Relaxed structures from a DFT study of gaseous As(O)H; name: hydridooxoarsenic

They can include metastable forms and fragments. An ion may have rearranged or come apart. Learned potentials proposed many of the starting structures.

The neutral form of As(O)H (1 As, 1 H and 1 O atoms, singlet), relaxed in ωB97X-D3(BJ):
3
pbc="F F F"
As -0.483 -0.27 -0.381
O -0.578 0.596 0.984
H 1.061 -0.326 -0.603

The anion of As(O)H (1 As, 1 H and 1 O atoms, charge -1, doublet), relaxed in ωB97X-D3(BJ):
3
pbc="F F F"
As -0.512 -0.261 -0.369
O -0.52 0.65 1.054
H 1.032 -0.389 -0.685
